Relaxed structures from a DFT study of perovskite BaTiO3; (110) film at +2% biaxial strain

They can include metastable forms, forms that only their symmetry keeps from distorting, and reference structures, such as a clean host or a free molecule. Many lattices were held, and may come from another functional. Learned potentials proposed many of the starting structures, and made any amorphous part.

A crystal, started in the perovskite structure (BaTiO3), loosely relaxed in PBEsol while clamped as a (110) film:
{"group": "Pc", "cell": {"a": 3.987, "b": 4.07, "c": 8.079, "beta": 91.63}, "sites": [["Ba", "2a", 0.9935, 0.496, 0.5051], ["O", "2a", 0.0121, 0.0108, 0.245], ["O", "2a", 0.5055, 0.4797, 0.7471], ["O", "2a", 0.5076, 0.0003, 0.9913], ["Ti", "2a", 0.4835, 0.023, 0.7621]]}

A crystal, started in the perovskite structure (BaTiO3), relaxed in PBEsol while clamped as a (110) film:
{"group": "Cm", "cell": {"a": 5.756, "b": 5.59, "c": 4.07, "beta": 90.0}, "sites": [["Ba", "2a", 0.0084, 0, 0.0099], ["O", "2a", 0.4952, 0, 0.9791], ["O", "4b", 0.2391, 0.2529, 0.4916], ["Ti", "2a", 0.0205, 0.5, 0.525]]}

A crystal, started in the perovskite structure (BaTiO3), relaxed in r2SCAN+rVV10 while clamped as a (110) film:
{"group": "Cm", "cell": {"a": 5.778, "b": 5.614, "c": 4.086, "beta": 90.0}, "sites": [["Ba", "2a", 0.0085, 0, 0.9908], ["O", "2a", 0.4963, 0, 0.0222], ["O", "4b", 0.2394, 0.2537, 0.5078], ["Ti", "2a", 0.0221, 0.5, 0.4744]]}

A crystal, started in the perovskite structure (BaTiO3), relaxed in LDA while clamped as a (110) film:
{"group": "Cm", "cell": {"a": 5.695, "b": 5.529, "c": 4.027, "beta": 90.0}, "sites": [["Ba", "2a", 0.4934, 0.5, 0.0087], ["O", "2a", 0.0039, 0.5, 0.982], ["O", "4b", 0.2584, 0.248, 0.4921], ["Ti", "2a", 0.4835, 0, 0.5224]]}
